Relaxed structures from a DFT study of a vacancy of O in In2O3 (Ia-3)

They can include metastable forms, forms that only their symmetry keeps from distorting, and reference structures, such as a clean host or a free molecule. Many lattices were held, and may come from another functional. Learned potentials proposed many of the starting structures, and made any amorphous part.

A supercell with the defect (64 In and 95 O atoms), relaxed in r2SCAN:
159
Lattice="0 -10.157 -10.157 0 -10.157 10.157 -10.157 0 10.157" pbc="T T T"
In -2.197 -10.157 -7.618
In -0.003 -7.617 -7.277
O -0.958 -11.575 -6.416
O -1.426 -8.811 -6.049
In -2.525 -12.351 -5.069
In -0.001 -10.144 -5.077
O -1.399 -13.871 -4.076
O -3.661 -8.814 -4.114
O -4.108 -11.582 -3.737
O -1.333 -11.108 -3.652
O -0.973 -6.497 -3.743
In -2.187 -15.226 -2.536
In -2.892 -10.156 -2.544
In -2.196 -5.076 -2.543
In 0.001 -17.776 -2.2
In -5.079 -12.695 -2.196
In -0.006 -7.61 -2.21
O -3.73 -14.264 -1.421
O -6.422 -11.126 -1.422
O -1.345 -9.178 -1.44
O -0.945 -13.786 -1.305
O -4.112 -8.732 -1.342
O -0.966 -3.653 -1.341
O -1.424 -16.572 -0.97
O -3.656 -11.495 -0.966
O -1.422 -6.417 -0.972
In 0 -15.25 0.012
In -2.552 -13.038 0.01
In -7.619 -12.356 -0.001
In -5.081 -10.157 0.002
In -0.034 -10.153 -0.011
In -2.545 -7.954 -0.004
In -5.064 -5.093 0.001
In -2.54 -2.881 0.001
O -3.654 -16.578 0.968
O -1.428 -11.5 0.972
O -6.503 -8.819 0.972
O -3.646 -6.42 0.975
O -1.43 -1.34 0.967
O -0.971 -18.89 1.34
O -4.115 -13.815 1.345
O -6.049 -11.583 1.346
O -0.966 -8.736 1.331
O -4.107 -3.657 1.345
O -1.341 -14.269 1.431
O -8.818 -11.126 1.421
O -3.737 -9.186 1.424
O -6.414 -6.052 1.426
O -1.337 -4.109 1.424
In -0.007 -12.705 2.198
In -5.075 -7.617 2.2
In -2.884 -15.237 2.543
In -7.278 -10.159 2.538
In -2.201 -10.152 2.544
In -2.874 -5.076 2.543
In -5.084 -12.698 2.886
In 0 -7.615 2.878
In -5.064 -2.542 2.894
O -4.111 -16.66 3.736
O -1.341 -16.203 3.654
O -6.42 -14.267 3.657
O -9.183 -13.803 3.742
O -0.967 -11.579 3.734
O -3.739 -11.127 3.655
O -8.814 -9.186 3.654
O -6.044 -8.732 3.735
O -4.105 -6.5 3.739
O -1.334 -6.04 3.658
O -6.411 -4.109 3.656
O -3.731 -0.969 3.659
O -3.655 -13.894 4.112
O -6.511 -11.493 4.122
O -1.422 -8.812 4.104
O -8.733 -6.413 4.105
O -3.637 -3.737 4.12
In -2.543 -17.431 5.077
In -10.152 -15.226 5.086
In -5.079 -15.239 5.078
In -0.001 -15.232 5.076
In -7.615 -13.038 5.089
In -2.54 -12.355 5.079
In -5.069 -10.151 5.072
In -0.001 -10.158 5.078
In -7.606 -7.942 5.061
In -2.531 -7.27 5.079
In -5.07 -5.072 5.082
In -7.615 -2.881 5.081
O -6.506 -16.579 6.046
O -1.423 -13.892 6.046
O -3.645 -8.811 6.046
O -6.495 -6.412 6.045
O -8.72 -11.484 6.119
O -6.045 -13.817 6.423
O -4.116 -11.577 6.422
O -9.177 -8.704 6.402
O -0.965 -6.497 6.422
O -6.046 -3.652 6.421
O -6.423 -19.349 6.498
O -3.739 -16.204 6.503
O -8.811 -14.255 6.508
O -1.344 -11.126 6.501
O -6.395 -9.169 6.496
O -3.727 -6.038 6.504
O -8.816 -4.114 6.504
In -5.082 -17.777 7.272
In -10.141 -12.666 7.332
In 0.001 -12.696 7.276
In -5.062 -7.603 7.273
In -7.278 -15.241 7.619
In -2.882 -10.156 7.616
In -7.926 -10.104 7.581
In -7.275 -5.079 7.617
In -5.076 -12.708 7.955
O -8.816 -16.206 8.736
O -3.729 -14.267 8.735
O -6.502 -11.153 8.748
O -1.345 -9.187 8.733
O -8.812 -6.068 8.732
O -6.046 -16.665 8.817
O -4.117 -8.737 8.814
O -6.046 -6.505 8.815
O -9.189 -1.424 8.815
O -8.734 -18.974 9.184
O -6.48 -13.91 9.193
O -3.68 -11.501 9.186
O -8.735 -8.869 9.17
O -6.503 -3.74 9.188
In -7.615 -17.438 10.156
In -7.567 -12.396 10.199
In -5.081 -10.155 10.157
In -0.001 -10.157 10.155
In -2.54 -7.96 10.156
In -7.618 -7.283 10.155
In -10.156 -5.079 10.156
In -5.079 -5.08 10.157
O -8.729 -13.903 11.133
O -6.509 -8.825 11.118
O -8.731 -3.741 11.126
O -9.182 -16.666 11.501
O -6.037 -11.587 11.507
O -8.813 -11.14 11.502
O -9.187 -6.511 11.491
O -3.741 -9.191 11.58
O -6.421 -6.054 11.58
In -5.079 -7.618 12.354
In -10.155 -2.538 12.355
In -7.951 -15.242 12.703
In -7.279 -10.16 12.692
In -7.958 -5.079 12.697
O -8.821 -9.201 13.795
O -9.182 -13.808 13.893
O -6.052 -8.735 13.888
O -6.503 -11.499 14.261
O -8.733 -6.421 14.263
In -5.08 -10.158 15.233
In -7.62 -7.963 15.231
O -8.734 -11.5 16.203
O -9.191 -8.734 16.57
In -7.961 -10.159 17.773
